Relaxed structures from a DFT study of Ge on Rh's site at the top of the slip by 1/6[11-2] on (111) in Rh (Fm-3m)

They can include metastable forms and reference structures, such as a clean host or a free molecule. Learned potentials proposed many of the starting structures, and made any amorphous part.

A guest at one site (GeRh119), relaxed in r2SCAN with the slip held:
120
Lattice="8.0634 -4.6554 0 0 9.3109 0 -0.5913 1.2104 22.0072" pbc="T T T"
Rh 5.377 -1.553 1.066
Rh 1.345 0.776 1.066
Rh 4.031 0.776 1.068
Rh 6.718 0.776 1.067
Rh -0.002 3.105 1.068
Rh 2.688 3.103 1.067
Rh 5.377 3.105 1.069
Rh 1.344 5.432 1.066
Rh 4.031 5.432 1.065
Rh 6.72 5.43 1.065
Rh -0.001 7.759 1.064
Rh 2.688 7.758 1.069
Rh 4.031 -0.777 3.26
Rh 6.716 -0.775 3.267
Rh 0.001 1.553 3.257
Rh 2.689 1.553 3.266
Rh 5.376 1.553 3.261
Rh 1.343 3.88 3.26
Rh 4.033 3.88 3.26
Rh 6.721 3.88 3.266
Rh -0.001 6.207 3.261
Rh 2.687 6.205 3.266
Rh 5.376 6.206 3.26
Rh 1.345 8.534 3.257
Rh 5.38 -0.001 5.45
Rh 2.689 4.662 5.449
Rh -0.008 9.306 5.442
Rh 6.722 -2.333 5.458
Rh 2.689 0 5.456
Rh 1.344 2.328 5.456
Rh 4.033 2.327 5.46
Rh 6.718 2.325 5.463
Rh 0.002 4.656 5.458
Rh 5.372 4.655 5.463
Rh 1.341 6.988 5.458
Rh 4.033 6.985 5.458
Rh 5.383 -1.553 7.647
Rh 1.342 0.776 7.627
Rh -0.003 3.107 7.646
Rh 1.347 5.438 7.646
Rh 2.689 7.756 7.646
Rh 4.026 0.776 7.655
Rh 6.718 0.775 7.657
Rh 2.684 3.1 7.653
Rh 5.376 3.104 7.659
Rh 4.031 5.43 7.656
Rh 6.724 5.428 7.655
Rh -0.001 7.764 7.655
Rh 4.032 -0.805 9.815
Rh 6.711 -0.781 9.838
Rh 0.036 1.563 9.837
Ge 2.695 1.555 9.831
Rh 1.318 3.895 9.811
Rh 4.02 3.86 9.849
Rh 6.725 3.883 9.843
Rh -0.003 6.214 9.838
Rh 2.68 6.203 9.836
Rh 5.38 6.201 9.837
Rh 1.37 8.56 9.839
Rh 5.352 1.552 9.851
Rh 4.781 -1.889 12.112
Rh 7.463 -1.888 12.118
Rh 0.741 0.428 12.121
Rh 3.442 0.442 12.074
Rh 6.134 0.432 12.119
Rh 2.105 2.759 12.069
Rh 4.794 2.768 12.135
Rh 7.47 2.764 12.119
Rh 0.755 5.084 12.111
Rh 3.44 5.097 12.117
Rh 6.128 5.088 12.119
Rh 2.095 7.407 12.118
Rh 7.474 -3.442 14.299
Rh 3.437 -1.117 14.298
Rh 6.125 -1.117 14.299
Rh 2.099 1.213 14.281
Rh 4.783 1.209 14.3
Rh 7.471 1.21 14.298
Rh 0.752 3.535 14.297
Rh 3.438 3.536 14.299
Rh 6.131 3.54 14.305
Rh 2.095 5.863 14.298
Rh 4.784 5.866 14.298
Rh 0.757 8.194 14.299
Rh 6.127 -2.669 16.489
Rh 2.096 -0.34 16.489
Rh 4.784 -0.341 16.488
Rh 7.475 -0.344 16.484
Rh 0.754 1.985 16.489
Rh 3.439 1.985 16.485
Rh 6.128 1.986 16.491
Rh 2.097 4.313 16.488
Rh 4.784 4.315 16.491
Rh 7.472 4.314 16.489
Rh 0.753 6.641 16.489
Rh 3.439 6.645 16.484
Rh 4.783 -1.893 18.684
Rh 7.472 -1.894 18.683
Rh 0.753 0.435 18.685
Rh 3.441 0.435 18.684
Rh 6.13 0.433 18.684
Rh 2.097 2.762 18.683
Rh 4.783 2.762 18.683
Rh 7.471 2.762 18.683
Rh 0.752 5.09 18.684
Rh 3.44 5.092 18.683
Rh 6.127 5.089 18.685
Rh 2.096 7.419 18.685
Rh 7.472 -3.445 20.878
Rh 3.441 -1.117 20.88
Rh 6.129 -1.117 20.878
Rh 2.097 1.211 20.879
Rh 4.784 1.211 20.88
Rh 7.471 1.21 20.88
Rh 0.754 3.538 20.878
Rh 3.44 3.537 20.879
Rh 6.127 3.538 20.88
Rh 2.096 5.866 20.878
Rh 4.784 5.866 20.88
Rh 0.753 8.193 20.88

A guest at one site (GeRh119), relaxed in r2SCAN with the slip held:
120
Lattice="8.0634 -4.6554 0 0 9.3109 0 -0.5913 1.2104 22.0072" pbc="T T T"
Rh 5.372 -1.55 1.072
Rh 1.344 0.776 1.069
Rh 4.032 0.777 1.064
Rh 6.72 0.776 1.066
Rh -0.001 3.103 1.063
Rh 2.689 3.104 1.064
Rh 5.379 3.105 1.072
Rh 1.344 5.429 1.071
Rh 4.032 5.431 1.065
Rh 6.719 5.432 1.063
Rh 0 7.758 1.062
Rh 2.687 7.758 1.064
Rh 4.035 -0.777 3.255
Rh 6.725 -0.777 3.262
Rh 5.372 1.548 3.263
Rh 0.001 1.551 3.261
Rh 2.686 1.55 3.262
Rh 1.345 3.884 3.253
Rh 4.027 3.878 3.263
Rh 6.715 3.877 3.253
Rh -0.001 6.212 3.262
Rh 2.69 6.212 3.262
Rh 5.379 6.204 3.262
Rh 1.344 8.537 3.26
Rh 6.718 -2.327 5.457
Rh 2.683 0.003 5.461
Rh 5.378 -0.005 5.458
Rh 1.344 2.325 5.459
Rh 4.033 2.328 5.458
Rh 6.716 2.328 5.458
Rh 0.002 4.659 5.458
Rh 2.685 4.659 5.458
Rh 5.374 4.652 5.457
Rh 1.345 6.981 5.458
Rh 4.036 6.984 5.459
Rh 0.002 9.311 5.457
Rh 6.72 0.777 7.65
Rh 0.004 3.098 7.648
Rh 5.376 3.104 7.648
Rh 4.032 5.431 7.65
Rh 6.727 5.43 7.645
Rh 0.004 7.766 7.648
Rh 5.374 -1.551 7.651
Ge 1.347 0.778 7.666
Rh 4.022 0.775 7.652
Rh 2.681 3.095 7.65
Rh 1.345 5.43 7.65
Rh 2.684 7.766 7.651
Rh 4.031 -0.777 9.837
Rh 6.711 -0.779 9.83
Rh 0.006 1.542 9.828
Rh 2.694 1.556 9.836
Rh 5.379 1.559 9.832
Rh 1.342 3.88 9.836
Rh 4.039 3.879 9.833
Rh 6.718 3.88 9.831
Rh 0.003 6.202 9.833
Rh 2.682 6.203 9.831
Rh 5.374 6.212 9.832
Rh 1.338 8.542 9.832
Rh 4.784 -1.892 12.115
Rh 7.472 -1.89 12.116
Rh 0.757 0.439 12.109
Rh 3.439 0.432 12.117
Rh 6.126 0.437 12.112
Rh 2.094 2.762 12.117
Rh 4.778 2.76 12.117
Rh 7.474 2.763 12.108
Rh 0.752 5.089 12.115
Rh 3.441 5.086 12.113
Rh 6.13 5.091 12.108
Rh 2.1 7.414 12.117
Rh 7.472 -3.446 14.296
Rh 3.44 -1.118 14.302
Rh 6.129 -1.117 14.294
Rh 2.096 1.21 14.297
Rh 4.784 1.21 14.299
Rh 7.471 1.211 14.295
Rh 0.752 3.539 14.301
Rh 3.441 3.539 14.299
Rh 6.129 3.539 14.296
Rh 2.097 5.868 14.295
Rh 4.785 5.865 14.295
Rh 0.751 8.193 14.295
Rh 6.128 -2.669 16.487
Rh 2.097 -0.341 16.489
Rh 4.785 -0.342 16.49
Rh 7.473 -0.341 16.487
Rh 0.753 1.985 16.489
Rh 3.441 1.987 16.487
Rh 6.128 1.986 16.488
Rh 2.096 4.314 16.488
Rh 4.784 4.314 16.49
Rh 7.471 4.314 16.487
Rh 0.752 6.642 16.489
Rh 3.44 6.642 16.487
Rh 4.785 -1.893 18.684
Rh 7.472 -1.893 18.682
Rh 0.752 0.435 18.683
Rh 3.44 0.435 18.685
Rh 6.128 0.434 18.685
Rh 2.096 2.761 18.683
Rh 4.783 2.762 18.685
Rh 7.472 2.762 18.685
Rh 0.753 5.091 18.684
Rh 3.441 5.09 18.685
Rh 6.128 5.09 18.683
Rh 2.097 7.417 18.685
Rh 7.473 -3.445 20.878
Rh 3.441 -1.117 20.879
Rh 6.126 -1.116 20.881
Rh 2.095 1.211 20.879
Rh 4.784 1.21 20.879
Rh 7.473 1.21 20.879
Rh 0.753 3.538 20.879
Rh 3.442 3.538 20.882
Rh 6.127 3.539 20.878
Rh 2.096 5.866 20.878
Rh 4.785 5.865 20.879
Rh 0.752 8.192 20.881

A guest at one site (GeRh119), relaxed in r2SCAN with the slip held:
120
Lattice="8.0634 -4.6554 0 0 9.3109 0 -0.5913 1.2104 22.0072" pbc="T T T"
Rh 5.379 -1.556 1.067
Rh 1.344 0.777 1.064
Rh 4.034 0.774 1.059
Rh 6.725 0.775 1.068
Rh 0.001 3.103 1.064
Rh 2.687 3.102 1.065
Rh 5.373 3.1 1.067
Rh 1.344 5.437 1.058
Rh 4.027 5.43 1.067
Rh 6.716 5.429 1.058
Rh -0.002 7.764 1.067
Rh 2.69 7.764 1.068
Rh 4.036 -0.775 3.264
Rh 6.719 -0.776 3.261
Rh 5.377 1.547 3.264
Rh 0.002 1.553 3.259
Rh 2.684 1.554 3.261
Rh 1.344 3.878 3.259
Rh 4.033 3.879 3.262
Rh 6.716 3.881 3.263
Rh 0.003 6.211 3.263
Rh 2.685 6.21 3.263
Rh 5.374 6.203 3.262
Rh 1.344 8.533 3.262
Rh 6.728 -2.327 5.457
Rh 2.685 0.007 5.458
Rh 5.376 0 5.458
Ge 1.34 2.325 5.455
Rh 4.024 2.329 5.458
Rh 6.72 2.329 5.458
Rh 0.005 4.648 5.455
Rh 2.684 4.648 5.456
Rh 5.375 4.655 5.457
Rh 1.344 6.984 5.458
Rh 4.032 6.983 5.457
Rh 0.005 9.319 5.457
Rh 5.374 -1.547 7.647
Rh 4.033 0.775 7.65
Rh 6.716 0.774 7.648
Rh 2.682 3.101 7.646
Rh 5.377 3.108 7.647
Rh 1.344 5.433 7.649
Rh 4.035 5.43 7.647
Rh 6.719 5.431 7.649
Rh 0.003 7.756 7.648
Rh 2.685 7.757 7.649
Rh 1.344 0.779 7.652
Rh 0.004 3.101 7.651
Rh 4.028 -0.775 9.832
Rh 6.722 -0.771 9.843
Rh -0.005 1.549 9.839
Rh 2.687 1.553 9.835
Rh 5.374 1.557 9.833
Rh 1.344 3.878 9.835
Rh 4.029 3.879 9.842
Rh 6.722 3.88 9.832
Rh -0.002 6.204 9.832
Rh 2.691 6.203 9.833
Rh 5.377 6.209 9.831
Rh 1.35 8.534 9.843
Rh 4.786 -1.894 12.112
Rh 7.473 -1.893 12.118
Rh 0.754 0.435 12.118
Rh 3.441 0.434 12.116
Rh 6.127 0.432 12.108
Rh 2.095 2.762 12.113
Rh 4.785 2.763 12.116
Rh 7.472 2.763 12.112
Rh 0.754 5.091 12.116
Rh 3.44 5.09 12.116
Rh 6.128 5.09 12.111
Rh 2.092 7.418 12.108
Rh 7.47 -3.445 14.298
Rh 3.439 -1.118 14.294
Rh 6.128 -1.117 14.297
Rh 2.098 1.211 14.298
Rh 4.785 1.211 14.297
Rh 7.471 1.209 14.294
Rh 0.754 3.538 14.298
Rh 3.441 3.538 14.297
Rh 6.128 3.539 14.297
Rh 2.097 5.866 14.296
Rh 4.784 5.866 14.298
Rh 0.753 8.194 14.299
Rh 6.128 -2.669 16.489
Rh 2.097 -0.341 16.489
Rh 4.785 -0.341 16.489
Rh 7.473 -0.341 16.487
Rh 0.752 1.986 16.487
Rh 3.44 1.987 16.49
Rh 6.129 1.986 16.488
Rh 2.096 4.313 16.488
Rh 4.784 4.314 16.489
Rh 7.472 4.313 16.49
Rh 0.752 6.642 16.488
Rh 3.44 6.642 16.488
Rh 4.784 -1.894 18.684
Rh 7.472 -1.893 18.683
Rh 0.753 0.433 18.686
Rh 3.441 0.435 18.684
Rh 6.126 0.436 18.685
Rh 2.096 2.763 18.683
Rh 4.785 2.762 18.684
Rh 7.473 2.763 18.684
Rh 0.753 5.09 18.684
Rh 3.442 5.091 18.686
Rh 6.127 5.09 18.683
Rh 2.096 7.418 18.683
Rh 7.472 -3.446 20.875
Rh 3.44 -1.118 20.878
Rh 6.128 -1.116 20.875
Rh 2.097 1.21 20.875
Rh 4.782 1.212 20.884
Rh 7.472 1.21 20.875
Rh 0.753 3.539 20.881
Rh 3.44 3.539 20.876
Rh 6.128 3.538 20.879
Rh 2.097 5.866 20.876
Rh 4.787 5.867 20.884
Rh 0.753 8.191 20.884

A guest at one site (GeRh119), relaxed in r2SCAN with the slip held:
120
Lattice="8.0634 -4.6554 0 0 9.3109 0 -0.5913 1.2104 22.0072" pbc="T T T"
Rh 5.38 -1.55 1.068
Rh 1.346 0.776 1.065
Rh 4.028 0.777 1.066
Rh 6.721 0.772 1.068
Rh 0 3.104 1.066
Rh 2.688 3.102 1.065
Rh 5.376 3.104 1.067
Rh 1.347 5.435 1.067
Rh 4.028 5.434 1.067
Rh 6.718 5.428 1.068
Rh -0.004 7.76 1.067
Rh 2.688 7.758 1.066
Rh 4.027 -0.768 3.263
Rh 6.719 -0.776 3.262
Rh 0.007 1.551 3.26
Ge 2.688 1.554 3.26
Rh 5.369 1.552 3.263
Rh 1.348 3.872 3.26
Rh 4.028 3.872 3.261
Rh 6.72 3.879 3.262
Rh 0.001 6.207 3.262
Rh 2.688 6.207 3.261
Rh 5.375 6.207 3.262
Rh 1.348 8.542 3.261
Rh 6.719 -2.324 5.456
Rh 2.688 0.001 5.46
Rh 5.376 0 5.458
Rh 1.348 2.327 5.458
Rh 4.028 2.325 5.46
Rh 6.721 2.332 5.457
Rh -0.005 4.655 5.456
Rh 2.688 4.656 5.457
Rh 5.379 4.654 5.456
Rh 1.347 6.982 5.457
Rh 4.029 6.98 5.457
Rh -0.001 9.311 5.457
Rh 5.37 -1.551 7.648
Rh 6.716 0.78 7.649
Rh 1.342 5.427 7.648
Rh 4.033 5.426 7.649
Rh 6.723 5.436 7.649
Rh 0.006 7.76 7.649
Rh 1.347 0.778 7.651
Rh 4.03 0.776 7.651
Rh -0.005 3.105 7.657
Rh 2.687 3.102 7.651
Rh 5.383 3.107 7.658
Rh 2.687 7.753 7.659
Rh 4.033 -0.776 9.836
Rh 6.723 -0.777 9.828
Rh 0 1.55 9.836
Rh 2.688 1.552 9.831
Rh 5.375 1.551 9.836
Rh 1.345 3.881 9.835
Rh 4.031 3.88 9.837
Rh 6.716 3.879 9.827
Rh 0 6.207 9.835
Rh 2.688 6.21 9.828
Rh 5.376 6.207 9.834
Rh 1.342 8.535 9.838
Rh 4.784 -1.893 12.114
Rh 7.472 -1.893 12.113
Rh 0.752 0.435 12.115
Rh 3.44 0.435 12.114
Rh 6.129 0.433 12.113
Rh 2.096 2.761 12.112
Rh 4.785 2.763 12.113
Rh 7.472 2.763 12.112
Rh 0.752 5.09 12.114
Rh 3.44 5.091 12.112
Rh 6.129 5.089 12.114
Rh 2.096 7.418 12.115
Rh 7.471 -3.445 14.297
Rh 3.44 -1.118 14.298
Rh 6.129 -1.117 14.298
Rh 2.096 1.211 14.296
Rh 4.784 1.211 14.297
Rh 7.471 1.211 14.298
Rh 0.753 3.538 14.295
Rh 3.44 3.538 14.295
Rh 6.128 3.538 14.298
Rh 2.097 5.866 14.296
Rh 4.785 5.866 14.298
Rh 0.753 8.193 14.298
Rh 6.129 -2.669 16.488
Rh 2.096 -0.343 16.49
Rh 4.785 -0.341 16.488
Rh 7.47 -0.341 16.489
Rh 0.753 1.986 16.488
Rh 3.439 1.987 16.488
Rh 6.128 1.986 16.488
Rh 2.097 4.314 16.488
Rh 4.785 4.314 16.49
Rh 7.472 4.314 16.488
Rh 0.753 6.642 16.488
Rh 3.44 6.642 16.487
Rh 4.784 -1.893 18.683
Rh 7.472 -1.893 18.68
Rh 0.752 0.433 18.68
Rh 3.439 0.434 18.68
Rh 6.126 0.436 18.689
Rh 2.096 2.763 18.685
Rh 4.785 2.763 18.681
Rh 7.472 2.762 18.684
Rh 0.752 5.09 18.68
Rh 3.441 5.09 18.681
Rh 6.131 5.091 18.688
Rh 2.097 7.416 18.689
Rh 7.467 -3.448 20.87
Rh 3.443 -1.112 20.88
Rh 6.131 -1.122 20.88
Rh 2.097 1.213 20.877
Rh 4.788 1.209 20.871
Rh 7.478 1.209 20.88
Rh 0.754 3.538 20.877
Rh 3.439 3.537 20.877
Rh 6.125 3.534 20.88
Rh 2.097 5.871 20.87
Rh 4.779 5.864 20.88
Rh 0.75 8.199 20.88

A guest at one site (GeRh119), relaxed in r2SCAN with the slip held:
120
Lattice="8.0634 -4.6554 0 0 9.3109 0 -0.5913 1.2104 22.0072" pbc="T T T"
Rh 5.376 -1.551 1.067
Ge 1.344 0.774 1.066
Rh 4.024 0.776 1.068
Rh 6.721 0.776 1.066
Rh 0.003 3.097 1.066
Rh 2.683 3.096 1.066
Rh 5.376 3.104 1.067
Rh 1.344 5.432 1.066
Rh 4.031 5.431 1.066
Rh 6.727 5.431 1.066
Rh 0.004 7.767 1.067
Rh 2.684 7.766 1.068
Rh 4.031 -0.777 3.262
Rh 6.714 -0.777 3.26
Rh 0.004 1.551 3.263
Rh 2.686 1.551 3.264
Rh 5.377 1.556 3.261
Rh 1.343 3.88 3.261
Rh 4.036 3.878 3.261
Rh 6.719 3.88 3.262
Rh 0.003 6.205 3.26
Rh 2.685 6.203 3.261
Rh 5.374 6.212 3.26
Rh 1.344 8.537 3.264
Rh 6.716 -2.326 5.465
Rh 2.687 0 5.46
Rh 5.372 0.004 5.457
Rh 1.344 2.326 5.46
Rh 4.035 2.33 5.467
Rh 6.725 2.329 5.457
Rh -0.002 4.651 5.456
Rh 2.69 4.651 5.457
Rh 5.379 4.66 5.457
Rh 1.344 6.978 5.466
Rh 4.026 6.985 5.457
Rh 0.001 9.312 5.46
Rh 5.378 -1.553 7.644
Rh 1.344 0.776 7.647
Rh 5.373 3.102 7.645
Rh 1.344 5.434 7.645
Rh 4.033 0.775 7.654
Rh 6.72 0.776 7.651
Rh 0.001 3.105 7.652
Rh 2.689 3.105 7.654
Rh 4.031 5.431 7.65
Rh 6.719 5.43 7.653
Rh -0.002 7.759 7.653
Rh 2.688 7.759 7.653
Rh 4.032 -0.778 9.832
Rh 6.72 -0.776 9.833
Rh 0.002 1.552 9.832
Rh 2.687 1.551 9.833
Rh 5.374 1.552 9.834
Rh 1.342 3.88 9.831
Rh 4.032 3.879 9.835
Rh 6.719 3.88 9.831
Rh 0.001 6.207 9.834
Rh 2.688 6.208 9.834
Rh 5.376 6.208 9.833
Rh 1.344 8.536 9.832
Rh 4.785 -1.893 12.113
Rh 7.472 -1.894 12.112
Rh 0.751 0.435 12.112
Rh 3.44 0.435 12.115
Rh 6.129 0.434 12.113
Rh 2.097 2.761 12.113
Rh 4.784 2.762 12.114
Rh 7.472 2.762 12.113
Rh 0.752 5.09 12.113
Rh 3.44 5.09 12.113
Rh 6.128 5.09 12.113
Rh 2.097 7.418 12.113
Rh 7.472 -3.445 14.296
Rh 3.44 -1.117 14.296
Rh 6.125 -1.116 14.298
Rh 2.096 1.211 14.296
Rh 4.785 1.21 14.297
Rh 7.473 1.21 14.296
Rh 0.753 3.537 14.295
Rh 3.443 3.54 14.299
Rh 6.128 3.538 14.296
Rh 2.096 5.866 14.295
Rh 4.784 5.866 14.296
Rh 0.753 8.191 14.298
Rh 6.129 -2.668 16.484
Rh 2.096 -0.342 16.485
Rh 4.782 -0.34 16.493
Rh 7.472 -0.341 16.484
Rh 0.752 1.986 16.49
Rh 3.44 1.987 16.485
Rh 6.128 1.986 16.488
Rh 2.097 4.314 16.485
Rh 4.786 4.315 16.493
Rh 7.473 4.313 16.484
Rh 0.753 6.639 16.493
Rh 3.44 6.642 16.487
Rh 4.788 -1.898 18.685
Rh 7.473 -1.894 18.682
Rh 0.752 0.436 18.682
Rh 3.445 0.432 18.676
Rh 6.134 0.433 18.685
Rh 2.095 2.76 18.682
Rh 4.781 2.758 18.685
Rh 7.47 2.768 18.685
Rh 0.753 5.096 18.675
Rh 3.435 5.089 18.685
Rh 6.123 5.087 18.675
Rh 2.099 7.423 18.685
Rh 7.475 -3.444 20.878
Rh 3.445 -1.117 20.881
Rh 6.128 -1.117 20.879
Rh 2.093 1.214 20.878
Rh 4.786 1.206 20.881
Rh 7.475 1.213 20.88
Rh 0.753 3.536 20.878
Rh 3.441 3.538 20.88
Rh 6.124 3.539 20.88
Rh 2.094 5.868 20.881
Rh 4.782 5.862 20.88
Rh 0.753 8.193 20.879
